Relaxed structures: Fd-3m Si(100) on Pnma Sb2S3(100)

3 cells of Si(100) on 1 of Sb2S3(100), with [011] along [010]; the film is strained by +0.0% and −2.6% in the plane and +1.2% along its normal. The learned potential PET-MAD placed the film on the substrate, for up to three pairs of terminations. DFT then relaxed up to 6 Å on each side of the interface, with the rest of the substrate held and the rest of the film rigid, and the same atoms of each slab alone.

The strained slab of Fd-3m Si(100) alone (H6Si51), relaxed in r2SCAN+rVV10:
57
Lattice="3.8389 0 0 0 11.2201 0 0 0 38.4" pbc="T T F"
Si 0.27 2.03 7.722
Si 0.271 5.773 7.724
Si 0.266 9.51 7.725
Si 0.979 0.162 8.925
Si 0.981 3.902 8.925
Si 0.98 7.641 8.923
Si 2.879 0.157 10.311
Si 2.88 3.905 10.312
Si 2.88 7.644 10.309
Si 2.885 2.031 11.704
Si 2.885 5.776 11.707
Si 2.885 9.509 11.708
Si 0.966 2.032 13.073
Si 0.966 5.772 13.073
Si 0.966 9.512 13.073
Si 0.966 0.162 14.466
Si 0.966 3.902 14.466
Si 0.966 7.642 14.466
Si 2.885 0.162 15.821
Si 2.885 3.902 15.821
Si 2.885 7.642 15.821
Si 2.885 2.032 17.214
Si 2.885 5.772 17.214
Si 2.885 9.512 17.214
Si 0.966 2.032 18.569
Si 0.966 5.772 18.569
Si 0.966 9.512 18.569
Si 0.966 0.162 19.962
Si 0.966 3.902 19.962
Si 0.966 7.642 19.962
Si 2.885 0.162 21.317
Si 2.885 3.902 21.317
Si 2.885 7.642 21.317
Si 2.885 2.032 22.71
Si 2.885 5.772 22.71
Si 2.885 9.512 22.71
Si 0.966 2.032 24.065
Si 0.966 5.772 24.065
Si 0.966 9.512 24.065
Si 0.968 0.162 25.454
Si 0.968 3.902 25.454
Si 0.968 7.642 25.454
Si 2.888 0.137 26.806
Si 2.888 3.877 26.806
Si 2.888 7.617 26.806
Si 2.887 2.004 28.196
Si 2.887 5.744 28.196
Si 2.887 9.484 28.196
Si 0.968 2.332 29.484
Si 0.968 6.072 29.484
Si 0.968 9.812 29.484
H 0.963 0.07 29.66
H 0.963 3.81 29.66
H 0.963 7.55 29.66
H 0.973 1.834 30.882
H 0.973 5.574 30.882
H 0.973 9.314 30.882
